Relaxed structures from a DFT study of the reaction Si-C + NH3 → Si-NH2 + H-C of one molecule with one Si-C bond in amorphous SiOCN with 11% H (modelled as Si40O40N18C10H14)

They can include metastable forms, forms that only their symmetry keeps from distorting, and reference structures, such as a clean host or a free molecule. Many lattices were held, and may come from another functional. Learned potentials proposed many of the starting structures, and made any amorphous part.

A cell of the film with the gas or its products, at a minimum along the reaction's path (10 C, 17 H, 19 N, 40 O and 40 Si atoms), relaxed in r2SCAN+rVV10:
126
Lattice="11.2097 -0.1051 0.1623 -0.1026 11.5566 -0.0833 0.1609 -0.0828 11.475" pbc="T T T"
C 6.168 0.269 0.213
Si 4.51 4.418 0.179
Si 5.185 7.122 0.182
O 10.303 9.123 0.473
Si 3.426 9.276 0.529
Si 0.564 9.901 0.466
O 11.157 1.287 0.551
Si 8.261 7.287 0.616
N 1.811 8.733 0.639
C 6.732 6.241 0.757
Si 7.911 0.306 0.898
Si 4.44 0.52 0.94
O 4.48 8.202 1.155
O 8.683 1.711 1.279
H 10.784 3.954 1.273
H 1.612 8.14 1.445
O 3.767 10.63 1.367
H 2.384 3.162 1.534
Si 10.249 1.773 1.786
N 4.9 4.35 1.907
O 0.534 10.516 2.001
O 4.424 1.613 2.15
N 10.885 3.335 2.075
O 8.884 7.312 2.081
O 7.821 10.976 2.195
Si 6.193 5.427 2.314
N 2.579 3.2 2.534
H 2.245 4.088 2.921
N 7.687 4.74 2.859
H 2.042 2.444 2.963
Si 4.44 3.071 3.082
Si 8.754 6.084 3.119
N 10.491 0.836 3.199
O 10.205 5.472 3.316
Si 11.067 4.141 3.541
O 5.834 6.548 3.481
Si 10.892 10.798 3.485
O 6.887 8.994 3.587
Si 7.924 10.238 3.627
O 5.973 2.904 3.787
H 0.786 8.015 3.872
N 9.576 9.71 3.892
O 8.417 2.159 3.959
Si 7.451 3.466 4.006
O 1.141 5.071 3.966
Si 6.692 7.604 4.401
Si 9.862 1.702 4.516
C 8.431 6.98 4.626
O 10.773 3.038 4.698
O 0.592 11.037 4.728
C 0.311 7.789 4.838
O 7.452 11.12 4.94
C 3.662 3.371 4.986
Si 9.714 8.31 4.956
H 2.746 2.75 5.062
Si 0.632 5.996 5.286
N 7.909 4.142 5.518
H 4.391 2.809 5.594
H 0.819 8.441 5.565
Si 8.724 5.643 5.805
O 5.904 7.919 5.776
N 9.822 0.703 5.896
O 4.115 6.112 6.087
Si 0.114 0.088 6.231
N 10.39 5.338 6.21
Si 8.228 0.276 6.327
Si 3.238 4.743 6.278
O 1.769 5.513 6.334
O 9.234 8.761 6.46
O 7.432 1.664 6.667
O 0.87 1.378 6.851
Si 4.893 7.295 6.873
Si 7.805 3.229 6.963
O 7.987 6.206 7.102
O 0.094 10.527 7.336
O 4.183 8.545 7.619
O 8.278 10.894 7.557
H 3.373 11.414 7.648
Si 10.542 4.561 7.738
O 3.361 4.029 7.783
H 1.615 7.758 7.801
N 9.234 3.458 7.915
Si 8.67 9.33 7.861
O 0.599 3.732 7.984
N 6.608 3.961 7.961
O 5.563 6.455 8.067
Si 6.933 5.636 8.169
Si 0.667 2.137 8.295
O 7.236 8.795 8.456
N 3.195 10.948 8.529
C 1.673 8.403 8.684
O 10.597 5.785 8.843
Si 3.307 9.267 8.798
Si 0.335 9.662 8.756
O 4.819 2.199 9.03
N 2.123 1.808 9.107
Si 3.369 3.009 9.07
C 9.852 8.775 9.209
Si 6.22 2.958 9.298
N 10.473 1.612 9.467
O 7.567 2.001 9.461
Si 9.073 2.687 9.477
C 7.803 6.26 9.607
Si 9.591 6.809 9.59
H 1.52 7.759 9.563
Si 7.088 7.939 9.821
Si 2.542 0.297 9.875
C 0.816 10.851 10.246
O 5.566 7.834 10.267
O 3.716 9.423 10.394
Si 10.729 0.428 10.722
H 6.374 0.691 10.719
N 6.087 3.945 10.689
C 3.179 3.631 10.839
N 8.896 3.866 10.762
H 2.424 4.426 10.894
H 9.742 4.42 10.906
Si 7.485 4.948 10.9
Si 9.323 9.492 10.855
N 9.121 11.181 11.059
O 3.498 0.713 11.173
O 9.739 6.591 11.236
N 7.916 8.61 11.237
H 2.747 2.724 11.258
H 6.184 10.676 11.311
O 4.257 5.897 11.378

A cell of the film with the gas or its products, at a minimum along the reaction's path (10 C, 17 H, 19 N, 40 O and 40 Si atoms), relaxed in r2SCAN+rVV10:
126
Lattice="11.2097 -0.1051 0.1623 -0.1026 11.5566 -0.0833 0.1609 -0.0828 11.475" pbc="T T T"
O 4.117 5.975 0.042
Si 4.546 4.403 0.179
Si 5.227 7.12 0.228
C 6.098 0.592 0.282
O 10.325 9.121 0.471
Si 3.475 9.294 0.538
Si 0.591 9.892 0.466
O 11.095 1.268 0.588
Si 8.311 7.269 0.633
N 1.862 8.741 0.627
C 6.778 6.223 0.773
Si 7.844 0.226 0.885
Si 4.357 0.575 0.995
O 4.545 8.24 1.172
O 8.555 1.636 1.291
H 1.451 3.227 1.266
H 1.666 8.145 1.434
O 3.8 10.649 1.4
Si 10.111 1.75 1.78
H 9.51 3.87 1.854
N 4.966 4.285 1.932
N 10.392 3.392 2.021
O 0.577 10.486 2.006
O 8.96 7.269 2.087
O 4.181 1.718 2.219
O 7.787 10.874 2.159
N 1.662 3.391 2.252
H 2.444 4.047 2.324
Si 6.272 5.409 2.328
H 1.963 2.492 2.638
N 7.768 4.718 2.867
Si 4.654 3.051 3.146
Si 8.898 6.044 3.141
N 10.496 0.801 3.166
Si 0.129 4.17 3.169
O 10.335 5.418 3.358
O 5.886 6.503 3.501
Si 10.921 10.786 3.476
O 6.926 8.959 3.624
Si 7.961 10.207 3.623
O 6.102 2.832 3.857
O 1.257 5.156 3.933
N 9.614 9.688 3.89
O 8.548 2.183 4.009
Si 7.582 3.466 4.042
H 0.863 8.062 3.96
Si 6.756 7.559 4.421
Si 10.028 1.742 4.504
O 11.043 3.003 4.601
C 8.501 6.95 4.627
H 2.543 2.972 4.665
O 0.631 11.037 4.716
C 3.569 3.351 4.795
C 0.348 7.79 4.893
O 7.516 11.139 4.907
Si 9.761 8.299 4.969
Si 0.66 5.965 5.242
H 4.057 2.559 5.394
N 7.952 4.152 5.548
H 0.822 8.403 5.674
Si 8.79 5.638 5.826
O 5.948 7.87 5.788
N 9.901 0.737 5.893
O 4.157 6.064 6.062
Si 0.166 0.079 6.23
Si 3.248 4.713 6.212
N 10.438 5.309 6.22
Si 8.303 0.292 6.294
O 1.793 5.471 6.324
O 9.233 8.748 6.46
O 7.486 1.662 6.656
O 0.934 1.352 6.875
Si 4.911 7.259 6.868
Si 7.852 3.221 6.977
O 8.017 6.21 7.104
O 0.135 10.503 7.326
O 8.324 10.895 7.524
O 4.194 8.512 7.617
O 3.409 3.921 7.674
Si 10.59 4.555 7.748
H 3.327 11.405 7.66
N 9.27 3.462 7.937
H 1.644 7.728 7.86
Si 8.684 9.33 7.859
O 0.636 3.715 8.008
N 6.639 3.949 7.959
O 5.578 6.425 8.067
Si 6.963 5.627 8.163
Si 0.688 2.121 8.307
O 7.25 8.811 8.484
N 3.223 10.945 8.557
C 1.703 8.399 8.724
O 10.641 5.782 8.849
Si 3.344 9.258 8.812
Si 0.353 9.652 8.759
O 4.851 2.176 9.035
Si 3.402 2.984 9.031
N 2.144 1.799 9.121
C 9.87 8.764 9.205
Si 6.248 2.946 9.29
N 10.488 1.597 9.476
O 7.592 1.992 9.458
Si 9.099 2.683 9.491
C 7.832 6.25 9.602
Si 9.622 6.793 9.588
H 1.545 7.78 9.62
Si 7.108 7.922 9.832
Si 2.531 0.289 9.889
O 5.585 7.77 10.277
C 0.812 10.85 10.254
O 3.788 9.443 10.404
Si 10.71 0.416 10.738
N 6.11 3.957 10.675
H 6.135 -0.015 10.793
C 3.222 3.648 10.795
N 8.906 3.841 10.789
H 2.471 4.447 10.85
Si 7.523 4.947 10.894
Si 9.337 9.47 10.853
N 9.085 11.153 11.044
H 9.777 4.287 11.084
O 3.431 0.722 11.226
H 2.795 2.749 11.233
O 9.769 6.584 11.231
N 7.935 8.585 11.254
H 6.412 1.559 11.464

A cell of the film with the gas or its products, at a minimum along the reaction's path (10 C, 17 H, 19 N, 40 O and 40 Si atoms), relaxed in r2SCAN+rVV10:
126
Lattice="11.2097 -0.1051 0.1623 -0.1026 11.5566 -0.0833 0.1609 -0.0828 11.475" pbc="T T T"
Si 5.172 7.134 0.15
H 2.56 2.79 0.159
Si 4.427 4.453 0.167
O 11.152 1.268 0.447
O 10.357 9.025 0.363
Si 3.464 9.331 0.436
Si 0.575 9.888 0.371
Si 4.568 0.435 0.539
N 1.863 8.769 0.526
Si 8.282 7.222 0.555
C 6.72 6.232 0.705
Si 7.93 0.235 0.79
H 0.101 3.846 1.063
O 4.517 8.274 1.09
O 8.701 1.649 1.187
O 3.802 10.713 1.23
H 1.675 8.111 1.282
O 4.808 1.663 1.554
Si 10.281 1.731 1.715
N 4.927 4.328 1.83
O 0.492 10.475 1.916
O 8.956 7.195 1.998
N 11.066 3.22 2.064
O 7.73 10.96 2.12
Si 6.192 5.406 2.25
Si 4.655 2.838 2.655
N 7.657 4.67 2.796
H 2.652 1.678 3.043
Si 8.782 5.98 3.049
N 10.414 0.765 3.122
N 3.094 2.57 3.23
O 10.219 5.34 3.276
O 5.764 6.5 3.41
Si 10.835 10.741 3.399
Si 11.162 4.05 3.534
O 6.823 8.957 3.507
Si 7.858 10.21 3.547
H 0.625 7.859 3.71
O 5.877 2.842 3.755
N 9.505 9.662 3.794
O 8.35 2.105 3.898
H 2.62 3.104 3.941
Si 7.39 3.408 3.948
O 1.15 4.986 4.111
Si 6.629 7.562 4.313
Si 9.805 1.638 4.441
C 8.362 6.921 4.514
O 0.534 10.974 4.643
O 10.713 2.96 4.654
H 3.79 4.571 4.747
C 0.205 7.74 4.718
Si 9.632 8.265 4.86
O 7.397 11.074 4.877
Si 0.479 5.986 5.289
H 0.774 8.427 5.361
N 7.764 4.098 5.458
Si 8.587 5.601 5.718
O 5.8 7.851 5.673
N 9.771 0.648 5.827
H 3.422 3.127 5.756
C 3.807 4.15 5.755
H 4.849 4.094 6.086
N 10.219 5.282 6.116
Si 11.272 -0.089 6.315
Si 8.178 0.23 6.267
O 9.149 8.715 6.362
O 7.36 1.61 6.606
O 1.4 5.694 6.587
O 3.513 6.776 6.577
O 0.835 1.259 6.838
Si 7.685 3.188 6.908
Si 2.939 5.267 6.901
O 7.864 6.212 6.996
Si 4.865 7.554 6.95
O 0.012 10.43 7.23
O 8.248 10.85 7.5
Si 10.422 4.513 7.631
H 1.789 7.962 7.562
H 3.683 0.035 7.749
O 4.516 8.931 7.708
O 0.467 3.645 7.772
Si 8.671 9.287 7.79
N 9.098 3.436 7.862
N 6.485 3.967 7.872
O 5.49 6.467 7.959
Si 6.849 5.634 8.087
Si 0.539 2.101 8.213
O 3.016 4.539 8.384
O 7.249 8.755 8.413
N 3.049 11.081 8.361
C 1.797 8.475 8.528
Si 3.365 9.448 8.731
Si 0.355 9.62 8.659
O 10.54 5.699 8.763
O 4.571 2.401 8.969
N 1.951 1.925 9.137
C 9.874 8.697 9.119
Si 6.046 3.015 9.223
Si 3.127 3.174 9.305
H 1.692 7.701 9.302
N 10.338 1.577 9.387
O 7.38 2.02 9.377
Si 8.927 2.65 9.413
C 7.755 6.217 9.521
Si 9.559 6.736 9.506
Si 2.448 0.375 9.748
Si 7.085 7.901 9.773
C 0.795 10.846 10.14
O 5.557 7.805 10.212
O 3.789 9.543 10.316
H 6.586 0.303 10.365
Si 10.697 0.403 10.633
N 5.959 4.004 10.606
N 8.766 3.798 10.719
Si 7.407 4.931 10.827
Si 9.363 9.41 10.77
O 3.533 0.719 10.94
H 9.635 4.269 10.973
N 9.159 11.091 11.004
C 3.042 3.599 11.1
O 9.717 6.503 11.143
H 2.295 4.391 11.241
N 7.949 8.547 11.176
H 6.355 10.406 11.216
C 6.437 -0.051 11.389
O 4.194 5.941 11.41

A cell of the film after the reaction (10 C, 17 H, 19 N, 40 O and 40 Si atoms), relaxed in r2SCAN+rVV10:
126
Lattice="11.2097 -0.1051 0.1623 -0.1026 11.5566 -0.0833 0.1609 -0.0828 11.475" pbc="T T T"
H 2.561 2.791 0.166
Si 4.426 4.456 0.169
Si 5.174 7.136 0.152
O 11.154 1.27 0.445
O 10.358 9.026 0.362
Si 3.465 9.333 0.43
Si 0.576 9.888 0.369
Si 4.569 0.437 0.536
N 1.865 8.77 0.52
Si 8.285 7.222 0.554
C 6.722 6.233 0.706
Si 7.932 0.237 0.789
H 0.112 3.844 1.065
O 4.519 8.279 1.089
O 8.705 1.65 1.188
O 3.799 10.715 1.223
H 1.678 8.107 1.273
O 4.809 1.662 1.553
Si 10.284 1.732 1.715
N 4.93 4.328 1.829
O 0.495 10.474 1.915
O 8.963 7.191 1.996
N 11.072 3.22 2.066
O 7.731 10.962 2.12
Si 6.195 5.407 2.249
Si 4.657 2.839 2.652
N 7.659 4.67 2.795
Si 8.785 5.979 3.049
N 10.417 0.765 3.122
H 2.659 1.679 3.065
N 3.091 2.581 3.22
O 10.219 5.336 3.281
O 5.765 6.5 3.408
Si 10.837 10.74 3.398
Si 11.167 4.049 3.536
O 6.825 8.959 3.506
Si 7.859 10.211 3.546
H 0.624 7.859 3.708
O 5.88 2.839 3.753
N 9.505 9.663 3.793
O 8.356 2.108 3.898
H 2.62 3.13 3.922
Si 7.391 3.408 3.948
O 1.153 4.988 4.114
Si 6.63 7.562 4.311
Si 9.809 1.638 4.441
C 8.363 6.922 4.512
O 0.535 10.973 4.643
O 10.721 2.957 4.656
C 0.205 7.742 4.718
H 3.804 4.545 4.769
Si 9.632 8.266 4.86
O 7.398 11.076 4.876
Si 0.478 5.989 5.29
H 0.775 8.429 5.359
N 7.763 4.1 5.457
Si 8.586 5.602 5.717
O 5.802 7.849 5.671
N 9.773 0.648 5.827
H 3.379 3.111 5.768
C 3.79 4.123 5.776
H 4.824 4.042 6.126
N 10.218 5.283 6.115
Si 11.273 -0.091 6.315
Si 8.179 0.231 6.267
O 9.147 8.716 6.36
O 7.361 1.612 6.604
O 1.395 5.701 6.592
O 3.52 6.762 6.566
O 0.837 1.254 6.84
Si 7.684 3.19 6.907
Si 2.932 5.263 6.907
Si 4.864 7.55 6.945
O 7.863 6.215 6.994
O 0.011 10.426 7.228
O 8.248 10.851 7.499
Si 10.421 4.514 7.63
H 1.787 7.962 7.558
H 3.675 0.035 7.741
O 4.509 8.928 7.698
O 0.465 3.643 7.764
Si 8.671 9.288 7.79
N 9.096 3.438 7.862
N 6.484 3.97 7.87
O 5.491 6.471 7.962
Si 6.848 5.637 8.086
Si 0.538 2.101 8.211
O 3.004 4.55 8.399
O 7.249 8.757 8.414
N 3.046 11.081 8.357
C 1.796 8.474 8.525
Si 3.364 9.448 8.726
Si 0.355 9.619 8.658
O 10.541 5.698 8.763
O 4.567 2.41 8.966
N 1.949 1.928 9.139
C 9.874 8.698 9.118
Si 6.043 3.02 9.221
Si 3.122 3.179 9.31
H 1.694 7.699 9.298
N 10.337 1.579 9.386
O 7.376 2.023 9.375
Si 8.925 2.651 9.412
C 7.757 6.218 9.52
Si 9.56 6.736 9.505
Si 2.449 0.377 9.745
Si 7.086 7.902 9.773
C 0.796 10.847 10.139
O 5.559 7.805 10.214
O 3.791 9.543 10.31
H 6.589 0.303 10.363
Si 10.698 0.405 10.632
N 5.957 4.008 10.605
N 8.764 3.798 10.719
Si 7.407 4.932 10.826
Si 9.364 9.41 10.77
O 3.538 0.722 10.934
H 9.634 4.266 10.976
N 9.16 11.092 11.004
C 3.041 3.6 11.105
O 9.72 6.503 11.141
H 2.294 4.391 11.249
N 7.951 8.548 11.177
H 6.357 10.407 11.216
C 6.439 -0.05 11.388
O 4.193 5.944 11.416

A cell of the film with the gas or its products, at a minimum along the reaction's path (10 C, 17 H, 19 N, 40 O and 40 Si atoms), relaxed in r2SCAN+rVV10:
126
Lattice="11.2097 -0.1051 0.1623 -0.1026 11.5566 -0.0833 0.1609 -0.0828 11.475" pbc="T T T"
H 6.324 1.754 0.116
Si 5.196 6.977 0.147
Si 4.556 4.254 0.206
C 6.227 0.674 0.313
O 0.041 1.245 0.305
O 10.341 9.029 0.408
Si 3.525 9.223 0.422
Si 0.602 9.824 0.389
N 1.897 8.706 0.545
Si 8.284 7.177 0.573
C 6.76 6.126 0.717
Si 7.987 0.288 0.914
Si 4.439 0.495 0.922
H 0.384 3.674 1.016
O 4.504 8.094 1.079
O 8.864 1.64 1.288
O 3.964 10.534 1.299
H 1.735 8.139 1.38
Si 10.452 1.648 1.758
N 0.095 3.217 1.877
N 4.979 4.214 1.917
O 0.577 10.39 1.947
O 8.935 7.17 2.026
O 4.19 1.621 2.136
O 7.864 10.896 2.163
Si 6.256 5.325 2.285
N 7.726 4.609 2.823
Si 4.605 2.953 3.074
O 10.263 5.237 3.149
Si 8.844 5.926 3.053
N 10.57 0.705 3.177
Si 0.055 4.121 3.291
O 5.885 6.451 3.429
Si 10.959 10.672 3.447
O 6.957 8.887 3.54
Si 7.987 10.137 3.584
O 6.052 2.722 3.819
O 8.505 2.054 3.921
O 1.227 5.039 3.923
H 0.862 7.937 3.898
N 9.632 9.592 3.85
Si 7.535 3.345 3.979
Si 6.764 7.491 4.343
H 2.444 3.011 4.378
Si 9.956 1.604 4.474
O 10.852 2.952 4.621
C 3.484 3.255 4.631
C 8.506 6.844 4.552
O 0.648 10.893 4.695
C 0.355 7.689 4.842
Si 9.758 8.195 4.918
O 7.512 11.02 4.89
H 3.814 2.38 5.221
Si 0.68 5.889 5.257
N 7.936 4.036 5.484
H 0.83 8.333 5.597
O 5.956 7.794 5.712
Si 8.753 5.535 5.759
N 9.884 0.612 5.86
O 4.176 5.947 5.951
Si 3.294 4.558 6.092
Si 0.16 -0.044 6.186
N 10.418 5.235 6.163
Si 8.283 0.181 6.277
O 1.834 5.38 6.294
O 9.215 8.634 6.407
O 7.463 1.556 6.605
O 0.936 1.209 6.85
Si 4.9 7.165 6.766
Si 7.791 3.123 6.925
O 7.983 6.106 7.036
O 0.092 10.372 7.266
O 3.489 3.689 7.466
O 4.164 8.425 7.499
O 8.313 10.79 7.504
H 3.386 11.374 7.572
Si 10.516 4.441 7.678
H 1.635 7.651 7.778
Si 8.678 9.222 7.813
N 9.207 3.366 7.881
O 0.569 3.593 7.853
N 6.59 3.865 7.902
O 5.545 6.345 7.991
Si 6.926 5.535 8.105
Si 0.661 2.02 8.25
H 2.099 5.387 8.332
O 7.24 8.705 8.428
N 3.182 10.892 8.44
C 1.703 8.318 8.644
Si 3.338 9.204 8.699
Si 0.344 9.556 8.705
O 10.62 5.66 8.799
N 2.082 1.804 9.14
O 4.725 2.211 9.055
Si 3.258 3.119 9.095
Si 6.167 2.874 9.246
N 2.342 4.98 9.237
C 9.859 8.667 9.164
N 10.446 1.51 9.412
O 7.525 1.909 9.384
Si 9.04 2.575 9.431
C 7.815 6.152 9.541
Si 9.6 6.695 9.535
H 1.566 7.714 9.552
H 3.001 5.59 9.737
Si 2.547 0.254 9.802
H 1.483 4.973 9.787
Si 7.098 7.828 9.782
O 5.575 7.642 10.208
C 0.822 10.757 10.158
O 3.819 9.337 10.28
N 6.101 3.873 10.642
Si 10.732 0.325 10.658
N 8.879 3.733 10.732
H 6.363 0.151 10.776
Si 7.506 4.848 10.844
Si 9.329 9.397 10.819
C 3.271 3.332 11.044
H 9.746 4.176 11.034
N 9.12 11.092 11.035
O 3.516 0.512 11.124
O 9.751 6.481 11.177
N 7.925 8.501 11.201
H 3.069 2.35 11.439
H 2.44 3.969 11.375
O 4.258 5.735 11.399

A cell of the film with the gas or its products, at a minimum along the reaction's path (10 C, 17 H, 19 N, 40 O and 40 Si atoms), relaxed in r2SCAN+rVV10:
126
Lattice="11.2097 -0.1051 0.1623 -0.1026 11.5566 -0.0833 0.1609 -0.0828 11.475" pbc="T T T"
H 6.368 1.784 0.108
Si 4.533 4.269 0.072
Si 5.202 6.985 0.088
H 0.33 6.436 0.22
C 6.256 0.702 0.285
O 0.099 1.207 0.275
O 10.361 8.984 0.367
Si 3.548 9.222 0.417
Si 0.617 9.792 0.375
Si 8.245 7.174 0.532
N 1.936 8.73 0.636
C 6.743 6.103 0.655
Si 8.018 0.284 0.88
Si 4.457 0.517 0.877
H 0.423 3.685 0.96
O 4.552 8.102 1.05
O 8.91 1.633 1.232
O 4.008 10.553 1.249
H 1.799 8.28 1.543
Si 10.499 1.637 1.709
N 0.144 3.205 1.814
N 4.93 4.193 1.819
O 0.544 10.387 1.918
O 8.883 7.178 1.99
O 4.162 1.632 2.091
O 7.868 10.89 2.129
Si 6.227 5.3 2.216
N 7.704 4.593 2.768
Si 4.57 2.965 3.027
O 10.261 5.234 3.02
Si 8.831 5.911 2.995
N 10.575 0.708 3.138
Si 0.047 4.123 3.215
O 5.877 6.424 3.373
Si 10.943 10.671 3.421
O 6.955 8.859 3.5
Si 7.977 10.117 3.547
O 6.017 2.756 3.777
H 0.856 7.916 3.831
N 9.622 9.582 3.817
O 8.456 2.015 3.865
Si 7.521 3.334 3.931
O 1.214 5.032 3.865
Si 6.765 7.456 4.294
Si 9.924 1.604 4.415
H 2.431 2.971 4.425
O 10.795 2.97 4.541
C 8.517 6.815 4.509
C 3.473 3.242 4.646
O 0.639 10.887 4.666
C 0.359 7.676 4.782
Si 9.762 8.178 4.872
O 7.493 10.992 4.857
H 3.851 2.366 5.207
Si 0.687 5.878 5.206
N 7.973 4.007 5.433
H 0.842 8.325 5.529
Si 8.785 5.508 5.717
O 5.961 7.748 5.667
N 9.868 0.604 5.798
O 4.185 5.91 5.927
Si 0.151 -0.025 6.147
Si 3.266 4.566 6.107
N 10.447 5.21 6.125
Si 8.279 0.158 6.232
O 1.822 5.364 6.25
O 9.244 8.613 6.37
O 7.474 1.537 6.574
Si 4.919 7.122 6.737
O 0.897 1.278 6.756
Si 7.86 3.095 6.877
O 8.015 6.079 6.992
O 0.108 10.422 7.259
O 4.194 8.372 7.477
O 8.331 10.772 7.459
H 3.365 11.269 7.524
O 3.428 3.777 7.568
Si 10.587 4.437 7.658
H 1.644 7.631 7.68
N 9.288 3.324 7.827
Si 8.697 9.205 7.77
O 0.647 3.62 7.943
N 6.659 3.83 7.862
O 5.573 6.293 7.946
Si 6.961 5.51 8.061
Si 0.707 2.014 8.214
O 7.252 8.687 8.365
N 3.251 10.807 8.418
C 1.701 8.273 8.565
O 10.605 5.669 8.747
Si 3.34 9.118 8.672
Si 0.366 9.524 8.66
O 4.885 2.034 8.909
Si 3.431 2.831 8.929
N 2.17 1.651 8.995
C 9.871 8.656 9.127
Si 6.266 2.82 9.19
N 10.518 1.492 9.396
O 7.616 1.872 9.356
Si 9.118 2.563 9.395
H 1.534 7.612 9.439
C 7.82 6.145 9.497
Si 9.607 6.691 9.502
Si 7.104 7.821 9.724
Si 2.586 0.144 9.77
C 0.856 10.702 10.137
O 5.579 7.655 10.151
O 3.773 9.297 10.271
H 0.882 5.254 10.519
Si 10.78 0.29 10.631
N 6.112 3.837 10.567
H 6.388 0.194 10.742
C 3.248 3.451 10.703
N 8.907 3.732 10.681
H 2.483 4.223 10.765
Si 7.516 4.834 10.787
Si 9.348 9.375 10.785
H 9.759 4.189 11.005
N 1.176 6.104 10.99
N 9.159 11.072 11.01
O 3.543 0.563 11.072
O 9.699 6.465 11.15
H 2.827 2.567 11.179
N 7.921 8.502 11.151
O 4.257 5.757 11.348
H 2.108 6.02 11.383

A cell of the film with the gas or its products, at a minimum along the reaction's path (10 C, 17 H, 19 N, 40 O and 40 Si atoms), relaxed in r2SCAN+rVV10:
126
Lattice="11.2097 -0.1051 0.1623 -0.1026 11.5566 -0.0833 0.1609 -0.0828 11.475" pbc="T T T"
O 4.023 5.814 0.041
C 6.252 0.626 0.236
Si 4.397 4.222 0.213
Si 5.14 6.956 0.151
O 0.039 1.236 0.343
C 2.729 3.433 0.441
O 10.324 9.061 0.397
Si 3.494 9.22 0.381
Si 0.59 9.844 0.394
N 1.869 8.709 0.526
H 2.165 4.359 0.622
Si 8.217 7.196 0.554
C 6.716 6.123 0.692
Si 7.987 0.282 0.884
Si 4.48 0.493 0.854
H 0.138 3.777 0.984
O 4.493 8.125 1.055
O 3.905 10.56 1.215
O 8.835 1.643 1.269
H 2.617 2.805 1.319
H 1.711 8.11 1.339
Si 10.411 1.669 1.762
N 5.052 4.168 1.874
N 11.173 3.173 2.014
O 8.812 7.246 2.03
O 0.564 10.405 1.956
O 4.332 1.549 2.127
O 7.863 10.909 2.147
Si 6.242 5.327 2.263
N 7.705 4.646 2.844
Si 4.688 2.919 3.014
Si 8.79 5.989 3.047
O 10.212 5.32 3.062
N 10.573 0.747 3.187
Si 11.177 4.087 3.417
O 5.88 6.488 3.388
H 2.66 3.957 3.471
Si 10.953 10.709 3.455
O 6.939 8.931 3.554
Si 7.976 10.174 3.582
O 1.12 5.165 3.84
O 8.508 2.095 3.912
O 6.057 2.745 3.892
N 9.621 9.635 3.858
Si 7.538 3.385 3.999
H 0.87 8.037 3.95
C 3.324 3.468 4.184
Si 6.745 7.519 4.326
Si 9.957 1.655 4.478
H 2.779 2.572 4.527
O 10.834 3.022 4.61
C 8.494 6.886 4.563
O 0.641 10.942 4.707
C 0.342 7.757 4.873
Si 9.74 8.242 4.926
O 7.504 11.069 4.88
Si 0.663 5.948 5.235
N 7.974 4.072 5.497
O 5.918 7.8 5.688
H 0.785 8.383 5.661
Si 3.263 4.539 5.776
Si 8.768 5.581 5.771
O 4.215 5.883 5.848
N 9.875 0.656 5.862
Si 0.146 0.005 6.197
N 10.433 5.289 6.186
O 1.862 5.359 6.168
Si 8.274 0.217 6.273
O 9.186 8.679 6.411
O 7.475 1.599 6.611
Si 4.86 7.124 6.704
O 0.9 1.278 6.857
Si 7.84 3.155 6.933
O 3.48 3.364 6.906
O 7.987 6.152 7.043
O 0.084 10.422 7.277
O 4.094 8.36 7.45
O 8.284 10.822 7.502
H 3.361 11.315 7.506
Si 10.563 4.496 7.707
H 1.571 7.624 7.79
Si 8.639 9.251 7.818
N 9.261 3.395 7.892
O 0.64 3.678 7.926
N 6.626 3.887 7.91
O 5.511 6.314 7.936
Si 6.924 5.564 8.093
Si 0.687 2.086 8.271
O 7.196 8.726 8.427
N 3.197 10.864 8.399
Si 3.435 2.915 8.478
C 1.658 8.312 8.637
Si 3.303 9.167 8.662
Si 0.326 9.577 8.703
O 4.829 2.099 8.825
O 10.603 5.707 8.824
N 2.198 1.822 9.04
H 3.899 5.164 8.963
Si 6.198 2.86 9.218
C 9.829 8.695 9.16
O 7.565 1.923 9.377
Si 9.067 2.62 9.449
N 3.39 4.379 9.367
N 10.5 1.576 9.459
C 7.77 6.166 9.548
Si 9.564 6.717 9.549
H 1.532 7.72 9.555
H 2.482 4.709 9.676
Si 2.607 0.263 9.767
Si 7.043 7.841 9.779
O 5.519 7.589 10.188
O 3.793 9.334 10.24
C 0.848 10.79 10.153
N 5.978 3.817 10.627
H 6.407 0.086 10.708
Si 10.754 0.344 10.671
N 8.814 3.763 10.741
Si 7.394 4.832 10.837
Si 9.304 9.411 10.809
H 9.645 4.274 11.041
N 9.131 11.111 11.009
O 3.586 0.647 11.051
H 2.433 2.831 11.085
O 9.706 6.517 11.192
N 7.878 8.533 11.184
H 6.503 1.622 11.505
